Relaxed structures from a DFT study of the fcc Cu(001) / 7 C atoms per nm² / fcc Cu(001) junction

They can include metastable forms and reference structures, such as a clean host or a free molecule. Learned potentials proposed many of the starting structures, and made any amorphous part.

The stack (C4Cu124), relaxed in r2SCAN under constraints:
128
Lattice="7.5851 0 0 0 7.5851 0 0 0 37" pbc="T T F"
Cu 1.264 1.264 6.5
Cu 3.793 1.264 6.5
Cu 6.321 1.264 6.5
Cu 1.264 3.793 6.5
Cu 3.793 3.793 6.5
Cu 6.321 3.793 6.5
Cu 1.264 6.321 6.5
Cu 3.793 6.321 6.5
Cu 6.321 6.321 6.5
Cu 0 0 8.288
Cu 2.528 0 8.288
Cu 5.057 0 8.288
Cu 0 2.528 8.288
Cu 2.528 2.528 8.288
Cu 5.057 2.528 8.288
Cu 0 5.057 8.288
Cu 2.528 5.057 8.288
Cu 5.057 5.057 8.288
Cu 1.264 1.264 10.076
Cu 3.793 1.264 10.076
Cu 6.321 1.264 10.076
Cu 1.264 3.793 10.076
Cu 3.793 3.793 10.076
Cu 6.321 3.793 10.076
Cu 1.264 6.321 10.076
Cu 3.793 6.321 10.076
Cu 6.321 6.321 10.076
Cu 0.007 0.008 11.867
Cu 2.526 0.005 11.866
Cu 5.053 0.006 11.859
Cu 0.006 2.523 11.864
Cu 2.53 2.525 11.886
Cu 5.053 2.525 11.863
Cu 0.005 5.054 11.859
Cu 2.529 5.055 11.863
Cu 5.053 5.053 11.862
Cu 6.32 3.782 13.631
Cu 3.788 6.324 13.642
Cu 6.323 6.329 13.602
Cu 1.262 1.258 13.682
Cu 3.801 1.258 13.67
Cu 6.316 1.268 13.663
Cu 1.262 3.796 13.656
Cu 3.801 3.8 13.664
Cu 1.27 6.32 13.656
Cu 0.013 0.014 15.443
Cu 2.535 2.539 15.443
Cu 0.016 5.029 15.43
Cu 5.032 5.053 15.437
Cu 5.054 2.537 15.464
Cu 7.576 2.549 15.462
Cu 2.531 5.057 15.466
Cu 2.549 7.571 15.472
Cu 5.039 7.578 15.467
C 6.259 6.093 16.519
Cu 1.304 1.304 17.224
Cu 3.779 1.285 17.265
Cu 6.314 1.321 17.263
Cu 1.279 3.782 17.268
Cu 3.768 3.773 17.267
Cu 6.306 3.859 17.3
Cu 1.252 6.314 17.277
Cu 3.775 6.299 17.304
C 6.776 6.943 17.408
Cu 5.055 7.547 19.042
Cu 0.003 0.002 19.064
Cu 2.492 0.066 19.057
Cu 0.064 2.509 19.064
Cu 2.521 2.524 19.081
Cu 5.074 2.516 19.057
Cu 7.553 5.043 19.098
Cu 2.49 5.074 19.065
C 4.513 5.491 19.138
C 5.484 4.539 19.153
Cu 3.819 3.825 20.834
Cu 6.326 1.242 20.858
Cu 1.258 1.263 20.869
Cu 3.807 1.286 20.859
Cu 1.287 3.802 20.877
Cu 6.338 3.775 20.866
Cu 1.237 6.334 20.863
Cu 6.301 6.312 20.896
Cu 3.774 6.353 20.852
Cu 2.531 0.009 22.644
Cu 0.003 2.532 22.647
Cu 2.548 2.547 22.637
Cu 5.065 2.541 22.65
Cu 2.539 5.072 22.648
Cu 5.048 0.002 22.659
Cu 5.054 5.062 22.695
Cu 7.582 5.053 22.66
Cu 7.577 7.583 22.659
Cu 1.27 1.273 24.424
Cu 3.795 1.275 24.441
Cu 6.322 1.27 24.438
Cu 1.271 3.798 24.439
Cu 3.791 3.796 24.446
Cu 1.267 6.326 24.438
Cu 6.329 3.793 24.451
Cu 3.789 6.334 24.451
Cu 6.324 6.328 24.452
Cu 0.003 0.007 26.232
Cu 2.532 0.007 26.232
Cu 5.06 0.007 26.232
Cu 0.003 2.535 26.232
Cu 2.532 2.535 26.232
Cu 5.06 2.535 26.232
Cu 0.003 5.063 26.232
Cu 2.532 5.063 26.232
Cu 5.06 5.063 26.232
Cu 1.267 1.271 28.02
Cu 3.796 1.271 28.02
Cu 6.324 1.271 28.02
Cu 1.267 3.799 28.02
Cu 3.796 3.799 28.02
Cu 6.324 3.799 28.02
Cu 1.267 6.328 28.02
Cu 3.796 6.328 28.02
Cu 6.324 6.328 28.02
Cu 0.003 0.007 29.808
Cu 2.532 0.007 29.808
Cu 5.06 0.007 29.808
Cu 0.003 2.535 29.808
Cu 2.532 2.535 29.808
Cu 5.06 2.535 29.808
Cu 0.003 5.063 29.808
Cu 2.532 5.063 29.808
Cu 5.06 5.063 29.808

The stack (C4Cu124), relaxed in r2SCAN under constraints:
128
Lattice="7.5851 0 0 0 7.5851 0 0 0 37" pbc="T T F"
Cu 1.264 1.264 6.5
Cu 3.793 1.264 6.5
Cu 6.321 1.264 6.5
Cu 1.264 3.793 6.5
Cu 3.793 3.793 6.5
Cu 6.321 3.793 6.5
Cu 1.264 6.321 6.5
Cu 3.793 6.321 6.5
Cu 6.321 6.321 6.5
Cu 0 0 8.288
Cu 2.528 0 8.288
Cu 5.057 0 8.288
Cu 0 2.528 8.288
Cu 2.528 2.528 8.288
Cu 5.057 2.528 8.288
Cu 0 5.057 8.288
Cu 2.528 5.057 8.288
Cu 5.057 5.057 8.288
Cu 1.264 1.264 10.076
Cu 3.793 1.264 10.076
Cu 6.321 1.264 10.076
Cu 1.264 3.793 10.076
Cu 3.793 3.793 10.076
Cu 6.321 3.793 10.076
Cu 1.264 6.321 10.076
Cu 3.793 6.321 10.076
Cu 6.321 6.321 10.076
Cu 5.058 -0.001 11.858
Cu 7.584 0.002 11.869
Cu 0.006 2.531 11.872
Cu 2.525 2.531 11.867
Cu 5.062 2.538 11.86
Cu 2.527 5.05 11.872
Cu 0.005 5.052 11.883
Cu 5.055 5.058 11.87
Cu 2.52 7.579 11.86
Cu 3.791 1.266 13.614
Cu 6.316 1.276 13.65
Cu 3.781 6.326 13.65
Cu 6.31 6.332 13.65
Cu 1.267 1.254 13.669
Cu 1.285 3.771 13.684
Cu 3.803 3.79 13.669
Cu 6.324 3.798 13.666
Cu 1.259 6.318 13.666
Cu 5.032 0.025 15.424
Cu 7.583 5.059 15.432
Cu 0.011 2.515 15.464
Cu 2.563 2.493 15.478
Cu 5.1 2.561 15.452
Cu 2.542 5.045 15.464
Cu 5.062 5.106 15.463
Cu 2.495 7.541 15.45
Cu 7.536 7.58 15.463
C 3.222 0.875 17.093
C 4.177 1.842 17.101
Cu 1.258 3.798 17.219
Cu 1.231 1.24 17.256
Cu 6.262 1.253 17.288
Cu 3.815 3.828 17.256
Cu 6.382 3.846 17.262
Cu 1.211 6.26 17.263
Cu 6.325 6.318 17.264
Cu 3.807 6.381 17.289
Cu 0.039 0.021 19.049
Cu 2.593 0.007 19.017
Cu 2.53 2.527 19.041
Cu 5.049 2.463 19.016
Cu 0.059 2.585 19.043
Cu 2.473 4.999 19.044
Cu 5.041 5.016 19.049
Cu 0.012 5.047 19.086
C 5.634 0.384 19.212
C 4.679 7.003 19.204
Cu 1.319 1.265 20.843
Cu 3.794 3.739 20.843
Cu 6.313 3.8 20.842
Cu 1.259 6.331 20.841
Cu 6.292 6.352 20.828
Cu 3.823 1.235 20.882
Cu 6.36 1.304 20.855
Cu 1.272 3.786 20.874
Cu 3.755 6.284 20.853
Cu 0.003 0.006 22.637
Cu 0.011 2.527 22.639
Cu 2.531 5.047 22.639
Cu 5.052 5.056 22.637
Cu 7.57 5.074 22.621
Cu 2.545 2.513 22.656
Cu 5.074 2.52 22.656
Cu 2.539 7.569 22.655
Cu 5.064 7.579 22.691
Cu 1.271 1.258 24.436
Cu 3.797 1.261 24.447
Cu 6.335 1.266 24.446
Cu 1.265 3.793 24.422
Cu 3.801 3.787 24.436
Cu 6.329 3.795 24.433
Cu 1.264 6.315 24.433
Cu 3.793 6.308 24.445
Cu 6.33 6.314 24.439
Cu 0.006 2.524 26.23
Cu 2.534 2.524 26.23
Cu 5.063 2.524 26.23
Cu 0.006 5.053 26.23
Cu 2.534 5.053 26.23
Cu 5.063 5.053 26.23
Cu 0.006 7.581 26.23
Cu 2.534 7.581 26.23
Cu 5.063 7.581 26.23
Cu 1.27 1.26 28.018
Cu 3.798 1.26 28.018
Cu 6.327 1.26 28.018
Cu 1.27 3.789 28.018
Cu 3.798 3.789 28.018
Cu 6.327 3.789 28.018
Cu 1.27 6.317 28.018
Cu 3.798 6.317 28.018
Cu 6.327 6.317 28.018
Cu 0.006 2.524 29.806
Cu 2.534 2.524 29.806
Cu 5.063 2.524 29.806
Cu 0.006 5.053 29.806
Cu 2.534 5.053 29.806
Cu 5.063 5.053 29.806
Cu 0.006 7.581 29.806
Cu 2.534 7.581 29.806
Cu 5.063 7.581 29.806

The stack (C4Cu124), relaxed in r2SCAN under constraints:
128
Lattice="7.5851 0 0 0 7.5851 0 0 0 37" pbc="T T F"
Cu 1.264 1.264 6.5
Cu 3.793 1.264 6.5
Cu 6.321 1.264 6.5
Cu 1.264 3.793 6.5
Cu 3.793 3.793 6.5
Cu 6.321 3.793 6.5
Cu 1.264 6.321 6.5
Cu 3.793 6.321 6.5
Cu 6.321 6.321 6.5
Cu 0 0 8.288
Cu 2.528 0 8.288
Cu 5.057 0 8.288
Cu 0 2.528 8.288
Cu 2.528 2.528 8.288
Cu 5.057 2.528 8.288
Cu 0 5.057 8.288
Cu 2.528 5.057 8.288
Cu 5.057 5.057 8.288
Cu 1.264 1.264 10.076
Cu 3.793 1.264 10.076
Cu 6.321 1.264 10.076
Cu 1.264 3.793 10.076
Cu 3.793 3.793 10.076
Cu 6.321 3.793 10.076
Cu 1.264 6.321 10.076
Cu 3.793 6.321 10.076
Cu 6.321 6.321 10.076
Cu 2.53 2.529 11.87
Cu 5.057 2.528 11.87
Cu 7.583 2.528 11.87
Cu 2.53 5.06 11.868
Cu 5.057 5.06 11.868
Cu 7.584 5.06 11.869
Cu 2.53 7.582 11.869
Cu 5.056 7.582 11.868
Cu 7.583 7.582 11.868
Cu 1.263 1.258 13.645
Cu 1.266 3.799 13.645
Cu 3.795 1.262 13.655
Cu 6.317 1.259 13.656
Cu 3.797 3.798 13.656
Cu 6.318 3.794 13.655
Cu 1.264 6.321 13.666
Cu 3.793 6.321 13.665
Cu 6.321 6.321 13.666
Cu 2.526 0.004 15.443
Cu 0.003 2.521 15.417
Cu 2.526 2.536 15.417
Cu 5.057 2.529 15.45
Cu 0.003 5.052 15.445
Cu 5.062 0.004 15.458
Cu 2.533 5.059 15.458
Cu 5.052 5.053 15.458
Cu 7.58 7.583 15.458
Cu 1.271 1.248 17.203
Cu 3.792 1.276 17.223
Cu 1.259 3.808 17.205
Cu 6.322 3.781 17.225
Cu 6.326 6.287 17.243
Cu 3.785 6.356 17.242
Cu 6.322 1.247 17.269
Cu 3.791 3.812 17.268
Cu 1.263 6.321 17.268
C 1.933 2.232 19.047
Cu 2.467 0.111 19.057
C 6.984 2.028 19.056
Cu 5.055 2.53 19.054
C 0.592 2.827 19.059
C 3.125 3.032 19.055
Cu 0.058 4.948 19.058
Cu 2.601 5.119 19.057
Cu 5.132 5.108 19.058
Cu 4.978 7.536 19.057
Cu 7.509 7.526 19.057
Cu 6.318 1.249 20.843
Cu 3.788 3.811 20.843
Cu 1.262 6.324 20.844
Cu 1.264 1.253 20.905
Cu 3.788 1.28 20.888
Cu 1.256 3.81 20.907
Cu 6.318 3.781 20.89
Cu 6.324 6.288 20.872
Cu 3.784 6.357 20.872
Cu 2.521 0.01 22.668
Cu 5.058 0.006 22.655
Cu 7.578 0 22.655
Cu 0 2.523 22.697
Cu 2.521 2.538 22.697
Cu 5.053 2.53 22.665
Cu 0 5.052 22.67
Cu 2.529 5.061 22.655
Cu 5.048 5.055 22.655
Cu 1.261 6.323 24.449
Cu 3.79 6.324 24.449
Cu 6.317 6.322 24.449
Cu 1.259 1.26 24.47
Cu 3.792 1.265 24.461
Cu 6.313 1.261 24.46
Cu 1.262 3.801 24.47
Cu 3.793 3.8 24.46
Cu 6.314 3.796 24.461
Cu 2.525 0.002 26.251
Cu 5.053 0.002 26.251
Cu 7.582 0.002 26.251
Cu 2.525 2.531 26.251
Cu 5.053 2.531 26.251
Cu 7.582 2.531 26.251
Cu 2.525 5.059 26.251
Cu 5.053 5.059 26.251
Cu 7.582 5.059 26.251
Cu 1.261 1.266 28.039
Cu 3.789 1.266 28.039
Cu 6.317 1.266 28.039
Cu 1.261 3.795 28.039
Cu 3.789 3.795 28.039
Cu 6.317 3.795 28.039
Cu 1.261 6.323 28.039
Cu 3.789 6.323 28.039
Cu 6.317 6.323 28.039
Cu 2.525 0.002 29.827
Cu 5.053 0.002 29.827
Cu 7.582 0.002 29.827
Cu 2.525 2.531 29.827
Cu 5.053 2.531 29.827
Cu 7.582 2.531 29.827
Cu 2.525 5.059 29.827
Cu 5.053 5.059 29.827
Cu 7.582 5.059 29.827

The stack (C4Cu124), relaxed in r2SCAN under constraints:
128
Lattice="7.5851 0 0 0 7.5851 0 0 0 37" pbc="T T F"
Cu 1.264 1.264 6.5
Cu 3.793 1.264 6.5
Cu 6.321 1.264 6.5
Cu 1.264 3.793 6.5
Cu 3.793 3.793 6.5
Cu 6.321 3.793 6.5
Cu 1.264 6.321 6.5
Cu 3.793 6.321 6.5
Cu 6.321 6.321 6.5
Cu 0 0 8.288
Cu 2.528 0 8.288
Cu 5.057 0 8.288
Cu 0 2.528 8.288
Cu 2.528 2.528 8.288
Cu 5.057 2.528 8.288
Cu 0 5.057 8.288
Cu 2.528 5.057 8.288
Cu 5.057 5.057 8.288
Cu 1.264 1.264 10.076
Cu 3.793 1.264 10.076
Cu 6.321 1.264 10.076
Cu 1.264 3.793 10.076
Cu 3.793 3.793 10.076
Cu 6.321 3.793 10.076
Cu 1.264 6.321 10.076
Cu 3.793 6.321 10.076
Cu 6.321 6.321 10.076
Cu 2.534 0.005 11.861
Cu 5.057 0.002 11.87
Cu 7.58 0.005 11.861
Cu 2.531 2.528 11.87
Cu 5.057 2.528 11.886
Cu 7.583 2.528 11.87
Cu 2.534 5.052 11.861
Cu 5.057 5.055 11.87
Cu 7.579 5.052 11.861
Cu 1.264 6.321 13.587
Cu 1.265 1.267 13.658
Cu 3.784 1.256 13.665
Cu 6.332 1.253 13.663
Cu 1.263 3.79 13.658
Cu 3.782 3.804 13.664
Cu 6.33 3.801 13.665
Cu 3.796 6.322 13.659
Cu 6.318 6.32 13.658
Cu 5.057 2.528 15.419
Cu 5.064 0.007 15.463
Cu 2.536 2.536 15.463
Cu 7.578 2.521 15.463
Cu 0.003 5.06 15.459
Cu 2.524 5.062 15.472
Cu 5.049 5.05 15.463
Cu 0.004 7.58 15.472
Cu 2.526 7.582 15.458
C 1.264 6.321 16.531
Cu 1.282 1.28 17.256
Cu 3.811 1.283 17.254
Cu 6.312 1.273 17.275
Cu 1.247 3.776 17.256
Cu 3.801 3.784 17.275
Cu 6.303 3.774 17.254
Cu 3.809 6.338 17.256
Cu 6.305 6.304 17.256
C 1.265 6.322 17.894
C 5.539 2.042 19.052
Cu 0.004 2.509 19.051
Cu 2.525 2.548 19.051
C 4.575 3.015 19.053
Cu 0.004 5.061 19.054
Cu 2.456 5.129 19.061
Cu 5.038 5.061 19.051
Cu 0.072 7.512 19.061
Cu 2.524 7.581 19.054
Cu 5.075 7.582 19.052
Cu 3.792 1.263 20.846
Cu 6.332 1.254 20.817
Cu 3.781 3.803 20.817
Cu 6.322 3.794 20.846
Cu 1.28 1.264 20.86
Cu 1.249 3.793 20.86
Cu 3.792 6.336 20.86
Cu 6.322 6.306 20.86
Cu 1.264 6.321 20.959
Cu 5.062 0.011 22.64
Cu 7.57 0.015 22.645
Cu 2.54 2.534 22.64
Cu 7.574 2.523 22.64
Cu 2.543 5.042 22.646
Cu 5.051 5.046 22.64
Cu 2.545 0.016 22.657
Cu 5.057 2.528 22.66
Cu 7.569 5.041 22.657
Cu 1.264 1.268 24.43
Cu 3.793 1.266 24.444
Cu 6.322 1.264 24.444
Cu 1.264 3.789 24.431
Cu 3.792 3.793 24.444
Cu 6.32 3.79 24.444
Cu 1.264 6.321 24.419
Cu 3.796 6.321 24.43
Cu 6.317 6.32 24.43
Cu 0 0 26.227
Cu 2.528 0 26.227
Cu 5.057 0 26.227
Cu 0 2.528 26.227
Cu 2.528 2.528 26.227
Cu 5.057 2.528 26.227
Cu 0 5.057 26.227
Cu 2.528 5.057 26.227
Cu 5.057 5.057 26.227
Cu 1.264 1.264 28.015
Cu 3.793 1.264 28.015
Cu 6.321 1.264 28.015
Cu 1.264 3.793 28.015
Cu 3.793 3.793 28.015
Cu 6.321 3.793 28.015
Cu 1.264 6.321 28.015
Cu 3.793 6.321 28.015
Cu 6.321 6.321 28.015
Cu 0 0 29.803
Cu 2.528 0 29.803
Cu 5.057 0 29.803
Cu 0 2.528 29.803
Cu 2.528 2.528 29.803
Cu 5.057 2.528 29.803
Cu 0 5.057 29.803
Cu 2.528 5.057 29.803
Cu 5.057 5.057 29.803

The stack (C4Cu123), relaxed in r2SCAN under constraints:
127
Lattice="7.5851 0 0 0 7.5851 0 0 0 37" pbc="T T F"
Cu 1.264 1.264 6.5
Cu 3.793 1.264 6.5
Cu 6.321 1.264 6.5
Cu 1.264 3.793 6.5
Cu 3.793 3.793 6.5
Cu 6.321 3.793 6.5
Cu 1.264 6.321 6.5
Cu 3.793 6.321 6.5
Cu 6.321 6.321 6.5
Cu 0 0 8.288
Cu 2.528 0 8.288
Cu 5.057 0 8.288
Cu 0 2.528 8.288
Cu 2.528 2.528 8.288
Cu 5.057 2.528 8.288
Cu 0 5.057 8.288
Cu 2.528 5.057 8.288
Cu 5.057 5.057 8.288
Cu 1.264 1.264 10.076
Cu 3.793 1.264 10.076
Cu 6.321 1.264 10.076
Cu 1.264 3.793 10.076
Cu 3.793 3.793 10.076
Cu 6.321 3.793 10.076
Cu 1.264 6.321 10.076
Cu 3.793 6.321 10.076
Cu 6.321 6.321 10.076
Cu 0 2.527 11.869
Cu 2.529 2.529 11.865
Cu 5.056 2.529 11.865
Cu 0 5.06 11.867
Cu 2.525 5.06 11.867
Cu 5.06 5.06 11.867
Cu 0 7.58 11.875
Cu 2.525 7.583 11.871
Cu 5.061 7.583 11.871
Cu 3.793 1.267 13.646
Cu 3.793 3.802 13.647
Cu 1.266 1.266 13.655
Cu 6.319 1.266 13.655
Cu 1.265 3.792 13.65
Cu 6.32 3.792 13.65
Cu 1.259 6.314 13.675
Cu 3.793 6.322 13.654
Cu 6.326 6.314 13.675
Cu 0 0.002 15.441
Cu 2.545 0.011 15.441
Cu 5.04 0.011 15.441
Cu 2.538 2.54 15.435
Cu 5.047 2.54 15.435
Cu 2.529 5.058 15.45
Cu 5.056 5.058 15.45
Cu 0 2.53 15.451
Cu 0 5.007 15.474
Cu 1.248 1.249 17.205
Cu 6.337 1.249 17.205
Cu 3.793 3.85 17.228
Cu 1.253 6.308 17.205
Cu 6.332 6.308 17.205
Cu 3.793 6.356 17.233
Cu 3.792 1.348 17.306
Cu 1.259 3.76 17.293
Cu 6.326 3.761 17.292
C 2.202 1.938 18.81
C 5.384 1.938 18.811
Cu 2.505 0.008 19.036
Cu 5.08 0.008 19.036
Cu 0 5.136 19.031
Cu 2.505 5.121 19.014
Cu 5.08 5.121 19.014
Cu 0 7.579 19.02
C 2.202 3.19 19.238
C 5.383 3.19 19.237
Cu 3.793 3.78 20.74
Cu 3.793 1.277 20.821
Cu 1.258 1.369 20.757
Cu 6.327 1.369 20.757
Cu 1.247 3.879 20.843
Cu 6.339 3.879 20.843
Cu 1.254 6.406 20.845
Cu 3.793 6.358 20.818
Cu 6.332 6.406 20.845
Cu 0 0.121 22.577
Cu 2.528 0.071 22.602
Cu 5.057 0.071 22.602
Cu 0 2.599 22.601
Cu 2.54 2.589 22.617
Cu 5.046 2.589 22.617
Cu 0 5.126 22.61
Cu 2.545 5.116 22.61
Cu 5.04 5.116 22.61
Cu 1.264 1.337 24.401
Cu 3.793 1.327 24.404
Cu 6.322 1.337 24.401
Cu 1.265 3.864 24.399
Cu 3.793 3.862 24.406
Cu 6.321 3.864 24.399
Cu 1.26 6.399 24.379
Cu 3.793 6.391 24.4
Cu 6.325 6.399 24.379
Cu 0 0.072 26.189
Cu 2.528 0.072 26.189
Cu 5.057 0.072 26.189
Cu 0 2.6 26.189
Cu 2.528 2.6 26.189
Cu 5.057 2.6 26.189
Cu 0 5.128 26.189
Cu 2.528 5.128 26.189
Cu 5.057 5.128 26.189
Cu 1.264 1.336 27.977
Cu 3.793 1.336 27.977
Cu 6.321 1.336 27.977
Cu 1.264 3.864 27.977
Cu 3.793 3.864 27.977
Cu 6.321 3.864 27.977
Cu 1.264 6.392 27.977
Cu 3.793 6.392 27.977
Cu 6.321 6.392 27.977
Cu 0 0.072 29.765
Cu 2.528 0.072 29.765
Cu 5.057 0.072 29.765
Cu 0 2.6 29.765
Cu 2.528 2.6 29.765
Cu 5.057 2.6 29.765
Cu 0 5.128 29.765
Cu 2.528 5.128 29.765
Cu 5.057 5.128 29.765

The stack (C4Cu123), relaxed in r2SCAN under constraints:
127
Lattice="7.5851 0 0 0 7.5851 0 0 0 37" pbc="T T F"
Cu 1.264 1.264 6.5
Cu 3.793 1.264 6.5
Cu 6.321 1.264 6.5
Cu 1.264 3.793 6.5
Cu 3.793 3.793 6.5
Cu 6.321 3.793 6.5
Cu 1.264 6.321 6.5
Cu 3.793 6.321 6.5
Cu 6.321 6.321 6.5
Cu 0 0 8.288
Cu 2.528 0 8.288
Cu 5.057 0 8.288
Cu 0 2.528 8.288
Cu 2.528 2.528 8.288
Cu 5.057 2.528 8.288
Cu 0 5.057 8.288
Cu 2.528 5.057 8.288
Cu 5.057 5.057 8.288
Cu 1.264 1.264 10.076
Cu 3.793 1.264 10.076
Cu 6.321 1.264 10.076
Cu 1.264 3.793 10.076
Cu 3.793 3.793 10.076
Cu 6.321 3.793 10.076
Cu 1.264 6.321 10.076
Cu 3.793 6.321 10.076
Cu 6.321 6.321 10.076
Cu 0.002 0.005 11.868
Cu 2.526 0.002 11.87
Cu 5.05 0.007 11.863
Cu 0.003 2.522 11.864
Cu 2.531 2.525 11.887
Cu 5.053 2.529 11.866
Cu 0.005 5.053 11.86
Cu 2.534 5.056 11.87
Cu 5.052 5.056 11.861
Cu 6.32 3.786 13.636
Cu 6.315 6.327 13.615
Cu 1.252 1.256 13.679
Cu 3.795 1.266 13.668
Cu 6.308 1.269 13.668
Cu 1.27 3.784 13.653
Cu 3.812 3.807 13.676
Cu 1.265 6.315 13.651
Cu 3.797 6.328 13.665
Cu 0.04 5.008 15.407
Cu 2.507 7.584 15.443
Cu 7.568 7.582 15.443
Cu 5.023 0.018 15.478
Cu 2.548 2.537 15.458
Cu 7.576 2.532 15.46
Cu 5.051 2.557 15.469
Cu 2.539 5.043 15.462
Cu 5.064 5.101 15.482
C 6.453 5.921 16.696
Cu 1.286 1.281 17.233
Cu 6.316 1.342 17.242
Cu 3.644 6.331 17.237
Cu 3.76 1.265 17.26
Cu 1.287 3.755 17.25
Cu 3.786 3.825 17.33
Cu 1.172 6.279 17.287
Cu 6.341 3.921 17.351
C 6.641 6.979 17.475
C 4.987 4.403 18.882
Cu 2.503 0.022 19.047
Cu 5.086 7.481 18.981
Cu 0.021 0.017 19.075
Cu 5.062 2.449 19.06
Cu 2.484 2.523 19.075
Cu 0.035 2.567 19.054
Cu 2.364 5.078 19.054
C 5.069 5.47 19.661
Cu 3.795 1.276 20.842
Cu 1.233 3.83 20.848
Cu 3.763 3.829 20.806
Cu 6.33 3.855 20.78
Cu 3.743 6.358 20.848
Cu 1.25 1.278 20.853
Cu 6.324 1.299 20.852
Cu 1.232 6.343 20.855
Cu 6.332 6.359 20.884
Cu 2.525 0.03 22.64
Cu 7.566 0.03 22.638
Cu 2.528 2.565 22.613
Cu 5.045 2.571 22.619
Cu 7.56 2.581 22.618
Cu 2.514 5.085 22.632
Cu 7.564 5.082 22.641
Cu 5.038 0.049 22.664
Cu 5.039 5.082 22.673
Cu 1.25 1.306 24.402
Cu 3.776 1.307 24.433
Cu 6.311 1.306 24.424
Cu 1.251 3.825 24.426
Cu 3.773 3.822 24.423
Cu 6.308 3.824 24.434
Cu 1.249 6.354 24.426
Cu 3.774 6.357 24.431
Cu 6.308 6.358 24.433
Cu 2.514 0.036 26.218
Cu 5.042 0.036 26.218
Cu 7.57 0.036 26.218
Cu 2.514 2.564 26.218
Cu 5.042 2.564 26.218
Cu 7.57 2.564 26.218
Cu 2.514 5.093 26.218
Cu 5.042 5.093 26.218
Cu 7.57 5.093 26.218
Cu 1.249 1.3 28.006
Cu 3.778 1.3 28.006
Cu 6.306 1.3 28.006
Cu 1.249 3.829 28.006
Cu 3.778 3.829 28.006
Cu 6.306 3.829 28.006
Cu 1.249 6.357 28.006
Cu 3.778 6.357 28.006
Cu 6.306 6.357 28.006
Cu 2.514 0.036 29.794
Cu 5.042 0.036 29.794
Cu 7.57 0.036 29.794
Cu 2.514 2.564 29.794
Cu 5.042 2.564 29.794
Cu 7.57 2.564 29.794
Cu 2.514 5.093 29.794
Cu 5.042 5.093 29.794
Cu 7.57 5.093 29.794

The stack (C4Cu123), relaxed in r2SCAN under constraints:
127
Lattice="7.5851 0 0 0 7.5851 0 0 0 37" pbc="T T F"
Cu 1.264 1.264 6.5
Cu 3.793 1.264 6.5
Cu 6.321 1.264 6.5
Cu 1.264 3.793 6.5
Cu 3.793 3.793 6.5
Cu 6.321 3.793 6.5
Cu 1.264 6.321 6.5
Cu 3.793 6.321 6.5
Cu 6.321 6.321 6.5
Cu 0 0 8.288
Cu 2.528 0 8.288
Cu 5.057 0 8.288
Cu 0 2.528 8.288
Cu 2.528 2.528 8.288
Cu 5.057 2.528 8.288
Cu 0 5.057 8.288
Cu 2.528 5.057 8.288
Cu 5.057 5.057 8.288
Cu 1.264 1.264 10.076
Cu 3.793 1.264 10.076
Cu 6.321 1.264 10.076
Cu 1.264 3.793 10.076
Cu 3.793 3.793 10.076
Cu 6.321 3.793 10.076
Cu 1.264 6.321 10.076
Cu 3.793 6.321 10.076
Cu 6.321 6.321 10.076
Cu 2.531 0.002 11.871
Cu 7.583 0.002 11.873
Cu 0.002 2.535 11.862
Cu 2.527 2.522 11.862
Cu 5.057 2.528 11.852
Cu 2.53 5.054 11.873
Cu 5.063 5.059 11.863
Cu 7.582 5.055 11.871
Cu 5.05 7.583 11.863
Cu 6.305 1.28 13.628
Cu 3.808 3.777 13.628
Cu 1.264 6.321 13.637
Cu 1.262 1.276 13.665
Cu 3.792 1.264 13.666
Cu 1.266 3.781 13.665
Cu 6.321 3.793 13.666
Cu 3.805 6.318 13.665
Cu 6.309 6.324 13.666
Cu 7.576 0.01 15.392
Cu 2.538 5.047 15.392
Cu 0.033 5.09 15.449
Cu 2.495 7.552 15.449
Cu 5.036 0.004 15.467
Cu 2.532 2.508 15.467
Cu 5.056 2.528 15.471
Cu 7.58 2.548 15.467
Cu 5.077 5.053 15.467
C 5.774 0.85 17.237
Cu 1.156 1.22 17.241
Cu 3.752 1.224 17.248
C 6.736 1.811 17.235
C 3.377 3.246 17.234
Cu 1.372 3.838 17.241
Cu 6.361 3.833 17.248
C 4.339 4.208 17.237
Cu 3.746 6.212 17.24
Cu 1.264 6.321 17.24
Cu 6.366 6.431 17.24
Cu 5.048 0.05 18.997
Cu 2.579 2.52 18.997
Cu 7.534 2.537 18.997
Cu 5.065 5.007 18.997
Cu 0.019 5.077 19.014
Cu 2.509 7.566 19.015
Cu 7.579 0.006 19.084
Cu 2.533 5.052 19.084
Cu 1.271 1.286 20.776
Cu 3.806 1.277 20.782
Cu 6.307 1.28 20.826
Cu 1.256 3.772 20.776
Cu 3.806 3.778 20.826
Cu 6.306 3.78 20.782
Cu 1.264 6.321 20.817
Cu 3.813 6.328 20.777
Cu 6.299 6.315 20.777
Cu 2.529 0.002 22.574
Cu 5.052 0.001 22.578
Cu 2.527 2.524 22.578
Cu 5.056 2.529 22.581
Cu 7.584 2.533 22.578
Cu 2.524 5.06 22.572
Cu 5.06 5.057 22.578
Cu 7.583 5.055 22.574
Cu 0.003 7.582 22.572
Cu 1.262 1.263 24.358
Cu 3.792 1.265 24.366
Cu 6.321 1.263 24.363
Cu 1.265 3.794 24.358
Cu 3.791 3.794 24.363
Cu 6.32 3.793 24.366
Cu 1.263 6.321 24.365
Cu 3.79 6.32 24.358
Cu 6.322 6.323 24.358
Cu 2.527 0 26.153
Cu 5.056 0 26.153
Cu 7.584 0 26.153
Cu 2.527 2.529 26.153
Cu 5.056 2.529 26.153
Cu 7.584 2.529 26.153
Cu 2.527 5.057 26.153
Cu 5.056 5.057 26.153
Cu 7.584 5.057 26.153
Cu 1.263 1.265 27.94
Cu 3.791 1.265 27.94
Cu 6.32 1.265 27.94
Cu 1.263 3.793 27.94
Cu 3.791 3.793 27.94
Cu 6.32 3.793 27.94
Cu 1.263 6.321 27.94
Cu 3.791 6.321 27.94
Cu 6.32 6.321 27.94
Cu 2.527 0 29.728
Cu 5.056 0 29.728
Cu 7.584 0 29.728
Cu 2.527 2.529 29.728
Cu 5.056 2.529 29.728
Cu 7.584 2.529 29.728
Cu 2.527 5.057 29.728
Cu 5.056 5.057 29.728
Cu 7.584 5.057 29.728
